Relaxed structures from a DFT study of Cl at the Σ3 (112)[1-10] symmetric tilt grain boundary in bcc Mo

They can include metastable forms and reference structures, such as a clean host or a free molecule. Learned potentials proposed many of the starting structures, and made any amorphous part.

A slab (ClMo119), relaxed in r2SCAN with the first 18 atoms held:
120
Lattice="8.9117 0 0 4.4559 8.186 0 0 0 37.14" pbc="T T F"
Mo 4.454 2.361 16.59
Mo 8.91 2.361 16.59
Mo 4.454 5.09 16.59
Mo 8.91 5.09 16.59
Mo 4.454 7.818 16.59
Mo 8.91 7.818 16.59
Mo 2.226 0.507 17.919
Mo 6.682 0.507 17.919
Mo 2.226 3.236 17.919
Mo 6.682 3.236 17.919
Mo 6.682 5.965 17.919
Mo 11.138 5.965 17.919
Mo 4.454 2.205 19.281
Mo 8.91 2.205 19.281
Mo 4.454 4.934 19.281
Mo 8.91 4.934 19.281
Mo 4.454 7.663 19.281
Mo 8.91 7.663 19.281
Cl 0.932 1.431 5.21
Mo 4.471 0.483 6.541
Mo 8.981 3.235 6.52
Mo 4.465 3.259 6.512
Mo 4.453 5.891 6.545
Mo 8.915 5.94 6.561
Mo 2.244 1.39 7.541
Mo 6.654 1.414 7.643
Mo 6.687 4.126 7.595
Mo 11.13 4.153 7.619
Mo 6.653 6.843 7.638
Mo 11.165 6.865 7.643
Mo 4.454 7.859 8.849
Mo 4.449 2.382 8.867
Mo 8.914 2.36 8.862
Mo 4.458 5.104 8.889
Mo 8.903 5.136 8.904
Mo 8.904 7.843 8.893
Mo 2.223 0.554 10.141
Mo 6.681 0.553 10.155
Mo 2.218 3.268 10.164
Mo 6.693 3.282 10.175
Mo 6.677 6.004 10.161
Mo 11.138 6.002 10.168
Mo 4.45 1.448 11.48
Mo 8.909 1.45 11.486
Mo 4.455 4.172 11.481
Mo 8.909 4.172 11.482
Mo 4.454 6.92 11.456
Mo 8.909 6.909 11.497
Mo 2.222 2.339 12.755
Mo 6.685 2.342 12.757
Mo 6.674 5.077 12.759
Mo 11.145 5.076 12.757
Mo 6.679 7.799 12.751
Mo 11.138 7.801 12.752
Mo 4.453 0.537 14.037
Mo 8.909 0.528 14.03
Mo 4.453 3.262 14.037
Mo 8.911 3.264 14.033
Mo 4.452 5.992 14.04
Mo 8.91 5.992 14.033
Mo 2.225 1.451 15.311
Mo 6.683 1.452 15.311
Mo 6.682 4.181 15.312
Mo 11.137 4.179 15.312
Mo 6.682 6.91 15.316
Mo 11.137 6.91 15.316
Mo 2.227 1.326 20.534
Mo 6.683 1.326 20.533
Mo 2.227 4.054 20.534
Mo 6.683 4.054 20.533
Mo 6.683 6.783 20.534
Mo 11.138 6.783 20.534
Mo 4.455 0.399 21.832
Mo 8.911 0.398 21.832
Mo 4.456 3.127 21.832
Mo 8.911 3.127 21.832
Mo 4.455 5.855 21.832
Mo 8.911 5.856 21.832
Mo 2.228 2.228 23.103
Mo 6.684 2.228 23.103
Mo 6.684 4.956 23.103
Mo 11.14 4.956 23.103
Mo 6.684 7.685 23.104
Mo 11.14 7.685 23.103
Mo 4.457 1.304 24.397
Mo 8.912 1.304 24.397
Mo 4.456 4.033 24.397
Mo 8.912 4.033 24.397
Mo 4.456 6.762 24.397
Mo 8.912 6.762 24.397
Mo 2.228 0.41 25.661
Mo 6.684 0.41 25.661
Mo 2.228 3.138 25.661
Mo 6.684 3.138 25.661
Mo 6.684 5.867 25.661
Mo 11.14 5.867 25.661
Mo 4.456 2.237 26.988
Mo 8.912 2.237 26.988
Mo 4.456 4.965 26.988
Mo 8.912 4.965 26.988
Mo 4.456 7.694 26.989
Mo 8.912 7.694 26.988
Mo 2.229 1.354 28.266
Mo 6.684 1.354 28.266
Mo 2.229 4.082 28.266
Mo 6.684 4.082 28.266
Mo 6.684 6.811 28.266
Mo 11.14 6.811 28.266
Mo 4.456 0.37 29.558
Mo 8.912 0.369 29.558
Mo 4.456 3.098 29.558
Mo 8.912 3.098 29.558
Mo 4.456 5.827 29.558
Mo 8.912 5.827 29.558
Mo 2.229 2.175 30.636
Mo 6.685 2.175 30.636
Mo 6.685 4.903 30.636
Mo 11.14 4.903 30.636
Mo 6.685 7.632 30.636
Mo 11.14 7.632 30.636
